Relaxed structures from a DFT study of these cases:
- the reaction Zr* + F* + H(Me2amd)(g) → Zr(Me2amd)* + HF(g) (Me2amd = N,N'-dimethylacetamidinate) at a top Zr atom (originally bonded to 6 F) on β-ZrF4(-111)
- the reaction Zr(Me2amd)* + 3 F* → Zr vacancy + ZrF3(Me2amd)(g) (Me2amd = N,N'-dimethylacetamidinate) at a top Zr atom (originally bonded to 6 F) on β-ZrF4(-111)
- the reaction Zr* + 4 F* → Zr vacancy + ZrF4(g) at a top Zr atom (originally bonded to 6 F) on β-ZrF4(-111)
- the reaction Zr* + 4 F* + H(Me2amd)(g) → Zr vacancy + ZrF3(Me2amd)(g) + HF(g) (Me2amd = N,N'-dimethylacetamidinate) at a top Zr atom (originally bonded to 6 F) on β-ZrF4(-111)
- the etch reaction ZrF4(s) + H(Me2amd)(g) → ZrF3(Me2amd)(g) + HF(g) (Me2amd = N,N'-dimethylacetamidinate) of bulk ZrF4 (C2/c)
- a top Zr atom (originally bonded to 6 F) carrying 1 Me2amd (the surface has 1 F fewer; Me2amd = N,N'-dimethylacetamidinate) on β-ZrF4(-111)

They can include metastable forms and reference structures, such as a clean host or a free molecule. Learned potentials proposed many of the starting structures, and made any amorphous part.

A slab (C4F107H9N2Zr27), relaxed in r2SCAN+rVV10 with the first 40 atoms held:
149
Lattice="12.5928 0 0 -5.6259 14.2797 0 0 0 30" pbc="T T F"
F 6.562 5.092 6
F 6.148 13.282 6.018
F -0.37 8.184 6.238
F 1.135 10.67 6.421
F 6.27 8.835 6.526
F -0.159 4.394 6.559
F 0.443 13.901 6.705
F 3.51 0.959 6.776
F 0.489 1.557 6.794
F 4.364 11.042 6.801
F -3.847 11.376 6.829
F 8.179 2.036 6.931
F 2.119 6.652 6.933
F -2.265 6.295 7.135
F 5.268 2.695 7.272
Zr 12.093 0.12 7.498
Zr 0.02 9.569 7.461
F -1.667 10.677 7.642
F 10.385 1.208 7.726
Zr 5.885 4.556 7.659
F 4.163 5.598 7.713
Zr 5.387 9.849 7.846
Zr 4.942 0.502 7.925
Zr -1.109 5.087 8.024
F 9.955 3.728 8.215
F 3.912 8.376 8.154
F -2.123 13.208 8.306
F -4.617 13.315 8.34
F 6.993 10.913 8.529
F 7.528 3.866 8.616
F 1.436 8.527 8.563
Zr -3.421 11.593 8.655
F 5.202 13.104 8.728
Zr 8.681 2.07 8.759
F 0.542 6.084 8.799
Zr 2.582 6.747 8.757
F -1.248 8.412 8.835
F 6.688 1.378 8.873
F 6.454 6.139 8.859
F 0.396 10.797 9.154
F 6.264 8.592 9.345
F -0.287 3.611 9.367
F -3.407 9.603 9.397
F 0.058 13.41 9.449
F 8.806 0.094 9.464
F -0.158 0.962 9.473
F 4.023 1.586 9.542
F 4.396 10.834 9.534
F 5.018 4.003 9.572
F 2.647 4.797 9.682
F -1.966 6.08 9.754
F 4.327 6.812 10.077
F 8.284 7.275 10.144
F 10.353 2.149 10.167
F -1.764 11.542 10.171
F 2.148 12.141 10.179
F 1.716 2.528 10.407
Zr -2.42 7.998 10.414
Zr 4.073 12.696 10.385
F -4.275 12.022 10.609
Zr 6.24 7.132 10.726
F 7.934 2.631 10.816
Zr 3.618 3.177 10.759
F 1.866 7.257 10.814
Zr 0.133 11.923 10.829
Zr -0.321 2.31 10.974
F -0.484 7.904 11.141
F 5.957 12.712 11.111
F 6.807 5.163 11.235
F 0.804 9.956 11.439
F 5.586 2.829 11.646
F 5.64 8.968 11.618
F -0.838 4.265 11.69
F -2.533 9.364 11.839
F -0.494 13.785 11.818
F 0.241 0.445 11.861
F 3.776 14.083 11.897
F 3.998 11.322 11.996
F 3.474 1.687 12.135
F 9.232 4.3 12.131
F -2.547 6.717 12.122
F 3.467 4.588 12.185
F 3.121 8.932 12.191
F -3.116 13.603 12.286
F 5.027 6.637 12.431
F 7.455 7.39 12.415
F 10.833 1.978 12.506
Zr 7.285 3.612 12.495
Zr 1.077 8.198 12.488
F -1.002 11.429 12.528
F 1.444 12.155 12.487
Zr 7.554 12.753 12.505
F 0.877 2.682 12.708
F 6.296 11.129 13.124
F -3.761 11.173 13.091
F -0.13 6.561 13.184
Zr -1.761 5.152 13.301
Zr 4.721 9.737 13.273
F 8.182 2.021 13.433
F 2.336 6.718 13.409
Zr 4.095 0.061 13.495
F -0.714 8.92 13.566
F 5.564 13.532 13.603
F 5.539 4.217 13.672
F 7.778 5.184 13.842
Zr 9.951 0.741 13.898
F 1.601 9.703 13.929
Zr 4.05 5.696 14.049
Zr -2.099 10.407 14.004
F 5.159 1.52 14.142
F 9.115 8.762 14.133
F 6.467 8.89 14.241
F -0.103 4.366 14.275
F -4.725 13.253 14.314
F 2.903 13.515 14.276
F 2.523 1.117 14.407
F 10.092 3.747 14.425
F 4.093 8.221 14.382
F 0.261 13.399 14.36
F 2.737 3.968 14.488
Zr 7.782 7.235 14.503
F 3.653 10.99 14.5
Zr 1.602 11.81 14.545
F -2.131 12.652 14.468
F 11.972 1.556 14.649
F 9.802 6.382 14.624
Zr 1.102 2.674 14.836
F 5.882 6.433 14.84
F -0.231 10.992 14.956
F 9.666 1.099 15.731
F -2.58 10.398 15.829
F 3.567 5.94 15.852
F 7.894 7.411 16.371
F 1.902 11.986 16.396
H -0.097 5.61 16.483
H -3.52 13.976 16.463
N 1.36 1.62 16.727
N 0.512 3.64 16.681
H -1.421 4.495 16.868
H -5.201 14.011 16.972
C 1.397 0.217 17.099
C -0.367 4.726 17.057
C 0.522 2.469 17.319
H 11.286 1.7 18.019
H 1.718 0.101 18.137
H -0.247 4.974 18.113
C -0.385 2.114 18.444
H -0.654 2.986 19.034
H 0.059 1.355 19.083

A slab (C4F107H9N2Zr27), relaxed in r2SCAN+rVV10 with the first 40 atoms held:
149
Lattice="12.5928 0 0 -5.6259 14.2797 0 0 0 30" pbc="T T F"
F 6.562 5.092 6
F 6.148 13.282 6.018
F -0.37 8.184 6.238
F 1.135 10.67 6.421
F 6.27 8.835 6.526
F -0.159 4.394 6.559
F 0.443 13.901 6.705
F 3.51 0.959 6.776
F 0.489 1.557 6.794
F 4.364 11.042 6.801
F -3.847 11.376 6.829
F 8.179 2.036 6.931
F 2.119 6.652 6.933
F -2.265 6.295 7.135
F 5.268 2.695 7.272
Zr 12.093 0.12 7.498
Zr 0.02 9.569 7.461
F -1.667 10.677 7.642
F 10.385 1.208 7.726
Zr 5.885 4.556 7.659
F 4.163 5.598 7.713
Zr 5.387 9.849 7.846
Zr 4.942 0.502 7.925
Zr -1.109 5.087 8.024
F 9.955 3.728 8.215
F 3.912 8.376 8.154
F -2.123 13.208 8.306
F -4.617 13.315 8.34
F 6.993 10.913 8.529
F 7.528 3.866 8.616
F 1.436 8.527 8.563
Zr -3.421 11.593 8.655
F 5.202 13.104 8.728
Zr 8.681 2.07 8.759
F 0.542 6.084 8.799
Zr 2.582 6.747 8.757
F -1.248 8.412 8.835
F 6.688 1.378 8.873
F 6.454 6.139 8.859
F 0.396 10.797 9.154
F 6.268 8.594 9.342
F -0.287 3.61 9.366
F -3.407 9.601 9.395
F 8.808 0.096 9.466
F -0.16 0.958 9.477
F 4.025 1.586 9.54
F 4.396 10.834 9.534
F 0.055 13.413 9.454
F 5.023 3.997 9.573
F 2.648 4.793 9.674
F -1.966 6.079 9.754
F 4.328 6.813 10.078
F 8.284 7.272 10.141
F 10.352 2.149 10.178
F -1.765 11.543 10.171
F 2.147 12.143 10.178
F 1.72 2.524 10.404
Zr -2.421 7.998 10.412
Zr 4.073 12.696 10.387
F -4.284 12.013 10.606
Zr 6.241 7.137 10.723
F 7.934 2.633 10.805
Zr 3.62 3.175 10.756
F 1.866 7.252 10.815
Zr 0.131 11.923 10.829
Zr -0.319 2.309 10.975
F -0.485 7.903 11.137
F 5.953 12.72 11.117
F 6.795 5.166 11.23
F 0.802 9.954 11.438
F 5.637 8.971 11.615
F 5.592 2.819 11.656
F -0.848 4.267 11.686
F -2.528 9.365 11.837
F -0.497 13.79 11.828
F 0.254 0.449 11.87
F 3.774 14.082 11.899
F 3.994 11.317 11.996
F 3.486 1.685 12.131
F 9.226 4.31 12.106
F -2.549 6.723 12.122
F 3.497 4.612 12.158
F 3.121 8.924 12.194
F -3.118 13.581 12.274
F 5.034 6.649 12.435
F 7.455 7.394 12.413
F 10.855 1.973 12.529
Zr 7.292 3.617 12.484
Zr 1.073 8.195 12.486
F -1.005 11.429 12.527
F 1.441 12.155 12.484
Zr 7.55 12.75 12.513
F 0.87 2.711 12.699
F 6.285 11.125 13.124
F -3.765 11.161 13.083
F -0.127 6.556 13.174
Zr -1.769 5.152 13.296
Zr 4.717 9.731 13.275
F 8.166 2.013 13.413
F 2.333 6.715 13.417
Zr 4.07 0.05 13.497
F -0.716 8.913 13.568
F 5.573 13.545 13.609
F 5.538 4.216 13.672
F 7.778 5.187 13.831
Zr 9.943 0.741 13.904
F 1.597 9.701 13.925
Zr 4.055 5.7 14.036
Zr -2.104 10.401 13.999
F 9.11 8.758 14.126
F 6.459 8.886 14.242
F 2.427 1.084 14.317
F 5.039 1.516 14.265
F -0.129 4.373 14.296
F -4.725 13.21 14.328
F 2.904 13.504 14.272
F 10.066 3.74 14.395
F 2.729 3.988 14.425
F 4.09 8.201 14.384
F 0.258 13.406 14.353
Zr 7.781 7.234 14.502
F 3.648 10.978 14.504
Zr 1.597 11.811 14.542
F -2.14 12.643 14.469
F 9.798 6.382 14.625
F -0.597 1.558 14.718
Zr 1.097 2.683 14.83
F 5.883 6.427 14.846
F -0.235 10.993 14.949
F 9.607 1.127 15.712
F -2.573 10.38 15.826
F 3.583 5.879 15.867
F 7.893 7.414 16.37
F 1.891 11.979 16.395
H 1.081 5.87 16.53
H 2.729 0.041 16.646
H -0.615 5.354 16.648
N 1.917 1.944 16.707
N 0.746 3.786 16.662
H 3.941 1.323 16.847
C 0.398 5.151 16.995
C 2.931 0.999 17.123
C 1.712 3.119 17.296
H 2.96 4.615 18.12
H 0.417 5.31 18.075
H 2.901 0.839 18.203
C 2.498 3.676 18.432
H 3.272 2.99 18.763
H 1.837 3.899 19.271

A slab (C4F107H9N2Zr27), relaxed in r2SCAN+rVV10 with the first 40 atoms held:
149
Lattice="12.5928 0 0 -5.6259 14.2797 0 0 0 30" pbc="T T F"
F 6.562 5.092 6
F 6.148 13.282 6.018
F -0.37 8.184 6.238
F 1.135 10.67 6.421
F 6.27 8.835 6.526
F -0.159 4.394 6.559
F 0.443 13.901 6.705
F 3.51 0.959 6.776
F 0.489 1.557 6.794
F 4.364 11.042 6.801
F -3.847 11.376 6.829
F 8.179 2.036 6.931
F 2.119 6.652 6.933
F -2.265 6.295 7.135
F 5.268 2.695 7.272
Zr 12.093 0.12 7.498
Zr 0.02 9.569 7.461
F -1.667 10.677 7.642
F 10.385 1.208 7.726
Zr 5.885 4.556 7.659
F 4.163 5.598 7.713
Zr 5.387 9.849 7.846
Zr 4.942 0.502 7.925
Zr -1.109 5.087 8.024
F 9.955 3.728 8.215
F 3.912 8.376 8.154
F -2.123 13.208 8.306
F -4.617 13.315 8.34
F 6.993 10.913 8.529
F 7.528 3.866 8.616
F 1.436 8.527 8.563
Zr -3.421 11.593 8.655
F 5.202 13.104 8.728
Zr 8.681 2.07 8.759
F 0.542 6.084 8.799
Zr 2.582 6.747 8.757
F -1.248 8.412 8.835
F 6.688 1.378 8.873
F 6.454 6.139 8.859
F 0.396 10.797 9.154
F 6.268 8.594 9.343
F -0.287 3.612 9.368
F -3.407 9.6 9.395
F 8.807 0.095 9.465
F -0.159 0.959 9.477
F 4.022 1.588 9.537
F 4.397 10.834 9.535
F 0.055 13.412 9.454
F 5.023 3.999 9.573
F 2.648 4.794 9.675
F -1.967 6.079 9.754
F 4.328 6.813 10.077
F 8.284 7.271 10.141
F 10.352 2.149 10.177
F -1.765 11.542 10.17
F 2.147 12.142 10.179
F 1.718 2.527 10.409
Zr -2.421 7.997 10.413
Zr 4.073 12.696 10.387
F -4.285 12.013 10.607
Zr 6.241 7.137 10.724
F 7.934 2.631 10.805
Zr 3.62 3.175 10.755
F 1.866 7.252 10.817
Zr 0.131 11.922 10.829
Zr -0.321 2.31 10.976
F -0.485 7.899 11.139
F 5.954 12.724 11.118
F 6.796 5.166 11.23
F 0.799 9.952 11.44
F 5.634 8.97 11.616
F 5.593 2.82 11.654
F -0.847 4.269 11.69
F -2.53 9.364 11.836
F -0.493 13.79 11.826
F 0.257 0.452 11.871
F 3.772 14.081 11.899
F 3.995 11.317 11.997
F 3.491 1.681 12.124
F 9.226 4.31 12.101
F -2.551 6.722 12.125
F 3.493 4.607 12.162
F 3.118 8.926 12.198
F -3.117 13.58 12.272
F 5.032 6.645 12.434
F 7.455 7.396 12.413
F 10.85 1.971 12.524
Zr 7.293 3.618 12.483
Zr 1.072 8.193 12.489
F -1.007 11.431 12.527
F 1.441 12.15 12.485
Zr 7.55 12.753 12.514
F 0.863 2.716 12.704
F 6.285 11.127 13.125
F -3.766 11.162 13.084
F -0.128 6.554 13.179
Zr -1.772 5.15 13.298
Zr 4.717 9.732 13.276
F 8.162 2.011 13.412
F 2.335 6.712 13.42
Zr 4.073 0.051 13.494
F -0.718 8.914 13.565
F 5.574 13.548 13.61
F 5.541 4.215 13.671
F 7.781 5.189 13.828
Zr 9.94 0.742 13.904
F 1.595 9.696 13.932
Zr 4.056 5.696 14.037
Zr -2.105 10.403 14
F 9.113 8.759 14.128
F 6.461 8.887 14.241
F 2.429 1.092 14.304
F 5.037 1.516 14.27
F -0.137 4.373 14.315
F -4.724 13.215 14.329
F 2.903 13.501 14.271
F 10.058 3.734 14.388
F 2.733 3.981 14.433
F 4.092 8.201 14.385
F 0.258 13.406 14.35
Zr 7.783 7.235 14.501
F 3.645 10.978 14.504
Zr 1.596 11.809 14.543
F -2.14 12.646 14.468
F 9.8 6.381 14.628
F -0.608 1.566 14.715
Zr 1.094 2.681 14.833
F 5.886 6.428 14.84
F -0.237 10.994 14.95
F 9.599 1.124 15.711
F -2.579 10.39 15.826
F 3.601 5.872 15.872
F 7.891 7.416 16.369
F 1.884 11.987 16.395
H -0.331 5.504 16.502
H -3.059 14.198 16.573
N 1.848 1.853 16.701
N 0.784 3.764 16.685
H 3.831 1.121 16.898
H 1.366 5.788 16.926
C 2.794 0.837 17.11
C 0.507 5.128 17.084
C 1.691 3.019 17.321
H 0.222 5.172 18.138
H 2.705 0.623 18.177
H 3.033 4.388 18.207
C 2.469 3.498 18.497
H 3.157 2.744 18.867
H 1.791 3.795 19.299
